Relaxed structures from a DFT study of these cases:
- tricarbonyl(trimethylenemethane)ruthenium adsorbed on a full inhibitor layer of (dimethylamino)trimethylsilane (bound by SiMe3(NMe2) + H* → SiC3H9* + C2H7N; 2.8 per nm²) on Cu2O(100) with 5.6 bridging OH per nm² (a model of copper's native oxide)
- the reaction Ru(tmm)(CO)3 → Ru(tmm)(CO)2* + CO (Ru(tmm)(CO)3 = tricarbonyl(trimethylenemethane)ruthenium) at a full inhibitor layer of (dimethylamino)trimethylsilane (bound by SiMe3(NMe2) + H* → SiC3H9* + C2H7N; 2.8 per nm²) on Cu2O(100) with 5.6 bridging OH per nm² (a model of copper's native oxide)
- the reaction O-H* + Ru(tmm)(CO)3 → O-Ru(CO)3(tmm·H)* (Ru(tmm)(CO)3 = tricarbonyl(trimethylenemethane)ruthenium) at a full inhibitor layer of (dimethylamino)trimethylsilane (bound by SiMe3(NMe2) + H* → SiC3H9* + C2H7N; 2.8 per nm²) on Cu2O(100) with 5.6 bridging OH per nm² (a model of copper's native oxide)
- tricarbonyl(trimethylenemethane)ruthenium adsorbed on a full inhibitor layer of (dimethylamino)trimethylsilane (bound by SiMe3(NMe2) + H* → SiC3H9* + C2H7N; 2.8 per nm²), less one molecule per cell, on Cu2O(100) with 5.6 bridging OH per nm² (a model of copper's native oxide)
- the reaction O-H* + Ru(tmm)(CO)3 → O-Ru(CO)3(tmm·H)* (Ru(tmm)(CO)3 = tricarbonyl(trimethylenemethane)ruthenium) at a full inhibitor layer of (dimethylamino)trimethylsilane (bound by SiMe3(NMe2) + H* → SiC3H9* + C2H7N; 2.8 per nm²), less one molecule per cell, on Cu2O(100) with 5.6 bridging OH per nm² (a model of copper's native oxide)
- the reaction Ru(tmm)(CO)3 → Ru(tmm)(CO)2* + CO (Ru(tmm)(CO)3 = tricarbonyl(trimethylenemethane)ruthenium) at a full inhibitor layer of (dimethylamino)trimethylsilane (bound by SiMe3(NMe2) + H* → SiC3H9* + C2H7N; 2.8 per nm²), less one molecule per cell, on Cu2O(100) with 5.6 bridging OH per nm² (a model of copper's native oxide)

They can include metastable forms and reference structures, such as a clean host or a free molecule. Learned potentials proposed many of the starting structures, and made any amorphous part.

A slab (C16Cu64H46O43RuSi3), relaxed in r2SCAN+rVV10 with the first 56 atoms held:
173
Lattice="11.9648 0 0 0 11.9648 0 0 0 27.5" pbc="T T F"
H 2.984 0.804 6.008
H 8.967 0.816 6.012
H 5.975 3.802 6.002
H 11.955 3.81 6.005
H 2.991 6.791 6.003
H 8.97 6.787 6
H 5.982 9.79 6.003
H 11.963 9.783 6.015
O 5.976 2.989 6.521
O 11.957 2.994 6.521
O 2.989 5.976 6.522
O 8.971 5.975 6.521
O 5.98 8.975 6.521
O 11.962 8.967 6.53
O 2.984 11.954 6.526
O 8.966 11.963 6.525
Cu 1.565 0.014 7.71
Cu 4.402 0.014 7.711
Cu 7.549 0.019 7.711
Cu 10.384 0.017 7.71
Cu 1.411 3.013 7.706
Cu 4.558 3.011 7.706
Cu 7.394 3.013 7.707
Cu 10.54 3.014 7.707
Cu 1.57 6.001 7.706
Cu 4.406 5.999 7.708
Cu 7.552 5.999 7.706
Cu 10.388 6.001 7.708
Cu 1.416 8.988 7.714
Cu 4.563 8.997 7.706
Cu 7.397 8.995 7.708
Cu 10.542 8.988 7.713
O 5.975 0.001 8.656
O 2.984 2.989 8.651
O 8.967 2.991 8.653
O 5.98 5.982 8.652
O 11.962 5.983 8.652
O 2.992 8.972 8.655
O 8.968 8.971 8.656
O 11.957 11.963 8.655
Cu 2.983 1.487 9.713
Cu 5.978 1.505 9.71
Cu 8.969 1.488 9.714
Cu 11.959 1.503 9.708
Cu 2.985 4.491 9.708
Cu 5.98 4.481 9.716
Cu 8.97 4.493 9.71
Cu 11.96 4.482 9.714
Cu 2.989 7.469 9.715
Cu 5.978 7.486 9.708
Cu 8.969 7.469 9.718
Cu 11.961 7.485 9.71
Cu 2.986 10.476 9.71
Cu 5.977 10.463 9.717
Cu 8.969 10.476 9.71
Cu 11.958 10.46 9.715
O 0.01 2.99 10.793
O 5.953 2.99 10.786
O 2.987 5.978 10.796
O 9.039 5.981 10.796
O 5.935 8.97 10.782
O 11.902 8.97 10.776
O 2.97 11.962 10.795
O 9.031 11.959 10.795
Cu 4.49 0.006 11.844
Cu 7.466 2.974 11.818
Cu 10.459 2.976 11.824
Cu 1.43 8.965 11.822
Cu 4.428 8.963 11.83
Cu 10.408 8.979 11.83
Cu 1.51 0.104 11.921
Cu 10.51 0.105 11.91
Cu 1.495 2.997 11.871
Cu 4.484 2.999 11.885
Cu 1.524 5.884 11.92
Cu 10.525 5.87 11.903
Cu 4.503 5.972 11.851
Cu 7.53 5.991 11.86
Cu 7.413 8.97 11.863
Cu 7.521 11.949 11.858
O 2.984 3.011 12.942
O 8.96 2.955 12.872
O 6.014 5.98 12.91
O 2.915 8.96 12.873
O 8.922 8.984 12.896
O 6.002 11.947 12.904
O 0.031 0.235 13.016
O 0.044 5.764 13.018
Cu 8.961 4.609 13.708
Cu 8.945 1.329 13.755
Cu 3.066 1.421 13.848
Cu 6.142 4.368 13.81
Cu 3.058 7.391 13.81
Cu 9.055 7.397 13.8
Cu 0.01 7.45 13.758
Cu 5.852 10.335 13.8
Cu 0.004 10.52 13.76
Cu 3.035 10.552 13.779
Cu 8.998 10.557 13.83
Cu 6.115 1.534 13.892
Cu 3.075 4.585 13.876
Cu 5.862 7.536 13.886
Cu 0.073 1.654 14.205
Cu 0.107 4.341 14.203
O 11.897 8.987 14.786
O 6.282 2.968 15.039
O 3.309 6.015 15.016
O 9.117 5.98 14.978
O 5.665 8.962 15.042
O 3.182 11.942 14.993
O 9.014 11.941 15.052
H 10.025 5.922 15.31
H 4.084 11.911 15.34
H 9.906 0.005 15.427
O 11.951 2.999 15.431
H 9.96 3.22 15.465
H 2.642 6.03 15.71
H 8.653 2.172 16.04
H 3.377 3.242 16.088
H 8.562 9.227 16.083
C 9.203 3.084 16.249
H 8.528 3.934 16.221
H 5.373 5.672 16.281
H 2.575 8.301 16.323
H 6.444 11.637 16.295
Si 0.196 9.002 16.417
H 2.431 10.052 16.462
Si 5.821 3.272 16.602
H 11.836 6.563 16.578
H 8.052 7.616 16.587
Si 6.144 9.181 16.612
H 11.63 11.388 16.598
H 3.952 1.699 16.718
H 7.071 5.425 16.707
C 4.048 2.78 16.82
C 7.93 8.682 16.792
C 2.008 9.104 16.804
C 6.051 5.09 16.912
H 10.35 7.432 17.005
H 10.211 10.413 17.036
C 5.937 10.992 17.02
C 11.437 7.43 17.114
C 11.295 10.493 17.131
H 4.877 11.262 17.073
H 4.509 7.434 17.342
C 1.366 1.389 17.433
H 10.001 0.884 17.519
H 7.264 1.417 17.528
C 1.446 4.402 17.453
O 1.966 0.436 17.601
Ru 0.231 2.944 17.55
C 9.894 3.017 17.559
H 10.173 5.137 17.594
O 2.113 5.327 17.563
H 3.713 3.044 17.826
C 5.109 8.203 17.827
H 8.299 8.882 17.803
C 6.749 2.296 17.913
H 2.174 9.028 17.882
H 5.82 5.327 17.955
H 6.361 11.211 18.005
C 10.289 1.768 18.074
C 10.386 4.216 18.123
H 11.675 7.299 18.174
H 11.537 10.638 18.188
H 7.484 2.917 18.428
H 4.43 8.863 18.369
H 5.753 7.708 18.556
H 6.031 1.948 18.661
H 10.396 1.612 19.141
H 10.484 4.326 19.196
C 0.504 2.901 19.391
O 0.694 2.882 20.521

A slab (C16Cu64H46O43RuSi3), relaxed in r2SCAN+rVV10 with the first 56 atoms held:
173
Lattice="11.9648 0 0 0 11.9648 0 0 0 27.5" pbc="T T F"
H 2.984 0.804 6.008
H 8.967 0.816 6.012
H 5.975 3.802 6.002
H 11.955 3.81 6.005
H 2.991 6.791 6.003
H 8.97 6.787 6
H 5.982 9.79 6.003
H 11.963 9.783 6.015
O 5.976 2.989 6.521
O 11.957 2.994 6.521
O 2.989 5.976 6.522
O 8.971 5.975 6.521
O 5.98 8.975 6.521
O 11.962 8.967 6.53
O 2.984 11.954 6.526
O 8.966 11.963 6.525
Cu 1.565 0.014 7.71
Cu 4.402 0.014 7.711
Cu 7.549 0.019 7.711
Cu 10.384 0.017 7.71
Cu 1.411 3.013 7.706
Cu 4.558 3.011 7.706
Cu 7.394 3.013 7.707
Cu 10.54 3.014 7.707
Cu 1.57 6.001 7.706
Cu 4.406 5.999 7.708
Cu 7.552 5.999 7.706
Cu 10.388 6.001 7.708
Cu 1.416 8.988 7.714
Cu 4.563 8.997 7.706
Cu 7.397 8.995 7.708
Cu 10.542 8.988 7.713
O 5.975 0.001 8.656
O 2.984 2.989 8.651
O 8.967 2.991 8.653
O 5.98 5.982 8.652
O 11.962 5.983 8.652
O 2.992 8.972 8.655
O 8.968 8.971 8.656
O 11.957 11.963 8.655
Cu 2.983 1.487 9.713
Cu 5.978 1.505 9.71
Cu 8.969 1.488 9.714
Cu 11.959 1.503 9.708
Cu 2.985 4.491 9.708
Cu 5.98 4.481 9.716
Cu 8.97 4.493 9.71
Cu 11.96 4.482 9.714
Cu 2.989 7.469 9.715
Cu 5.978 7.486 9.708
Cu 8.969 7.469 9.718
Cu 11.961 7.485 9.71
Cu 2.986 10.476 9.71
Cu 5.977 10.463 9.717
Cu 8.969 10.476 9.71
Cu 11.958 10.46 9.715
O 0.009 2.99 10.793
O 5.931 2.991 10.785
O 2.991 5.978 10.796
O 9.033 5.981 10.796
O 5.937 8.97 10.782
O 11.902 8.97 10.777
O 2.981 11.961 10.795
O 9.041 11.958 10.794
Cu 4.5 0.017 11.844
Cu 7.443 2.976 11.817
Cu 10.453 2.973 11.816
Cu 1.429 8.971 11.824
Cu 4.432 8.972 11.833
Cu 10.408 8.97 11.829
Cu 1.525 0.097 11.925
Cu 10.524 0.097 11.905
Cu 1.491 2.988 11.874
Cu 4.468 2.997 11.893
Cu 1.525 5.881 11.914
Cu 10.523 5.867 11.899
Cu 4.503 5.978 11.856
Cu 7.524 5.992 11.862
Cu 7.415 8.969 11.861
Cu 7.532 11.961 11.857
O 6.015 0.019 12.903
O 8.946 2.946 12.854
O 6.011 5.993 12.918
O 2.917 8.976 12.872
O 8.922 8.967 12.898
O 0.044 0.22 13.016
O 2.971 2.993 12.957
O 0.046 5.76 13.01
Cu 8.971 1.328 13.748
Cu 8.964 4.591 13.703
Cu 6.118 4.379 13.818
Cu 3.054 7.406 13.806
Cu 9.058 7.374 13.795
Cu 11.955 7.445 13.755
Cu 5.888 10.369 13.793
Cu 9.019 10.543 13.824
Cu 11.954 10.508 13.767
Cu 3.062 10.554 13.794
Cu 3.095 1.401 13.859
Cu 6.089 1.565 13.909
Cu 3.064 4.581 13.867
Cu 5.878 7.561 13.883
Cu 0.031 1.645 14.198
Cu 0.057 4.329 14.19
O 11.864 8.975 14.793
O 3.283 6.019 15
O 9.115 5.956 14.975
O 5.725 8.997 15.037
O 3.236 11.931 15.017
O 9.056 11.935 15.035
O 6.227 2.992 15.067
H 10.019 5.898 15.316
H 4.15 11.896 15.334
H 9.95 0.002 15.405
O 11.847 2.99 15.416
H 9.87 3.114 15.465
H 2.615 6.032 15.693
H 8.526 2.136 16.082
H 3.299 3.247 16.066
H 8.65 9.034 16.063
H 8.467 3.909 16.192
H 5.303 5.732 16.239
C 9.109 3.036 16.253
H 2.543 8.29 16.344
H 6.849 11.604 16.271
Si 0.159 8.978 16.425
H 11.812 6.536 16.546
H 2.391 10.041 16.477
Si 5.735 3.327 16.615
H 8.02 7.481 16.608
Si 6.243 9.208 16.596
H 11.592 11.359 16.645
H 3.896 1.72 16.709
H 6.992 5.459 16.696
C 3.968 2.803 16.81
C 7.976 8.558 16.785
C 1.968 9.092 16.817
C 5.96 5.152 16.892
H 10.331 7.386 17.018
H 10.163 10.383 17.042
C 6.241 11.035 16.98
H 5.228 11.45 17.009
C 11.419 7.39 17.107
C 11.246 10.454 17.154
C 1.292 1.395 17.41
C 1.36 4.397 17.423
H 4.568 7.531 17.388
H 9.933 0.858 17.532
Ru 0.147 2.94 17.535
O 2.037 5.317 17.525
O 1.899 0.444 17.568
H 7.104 1.476 17.649
C 9.807 2.99 17.56
H 10.066 5.112 17.578
H 3.612 3.063 17.81
C 5.12 8.361 17.828
H 8.359 8.758 17.79
H 5.723 5.415 17.927
H 2.127 9.019 17.897
C 6.645 2.406 17.976
H 6.665 11.195 17.978
C 10.218 1.748 18.08
C 10.291 4.197 18.111
H 11.679 7.24 18.158
H 4.396 9.067 18.235
H 11.474 10.577 18.217
H 7.419 3.023 18.434
H 5.709 7.964 18.659
H 5.923 2.152 18.758
H 10.335 1.601 19.147
H 10.397 4.316 19.183
C 0.434 2.905 19.375
O 0.648 2.886 20.501
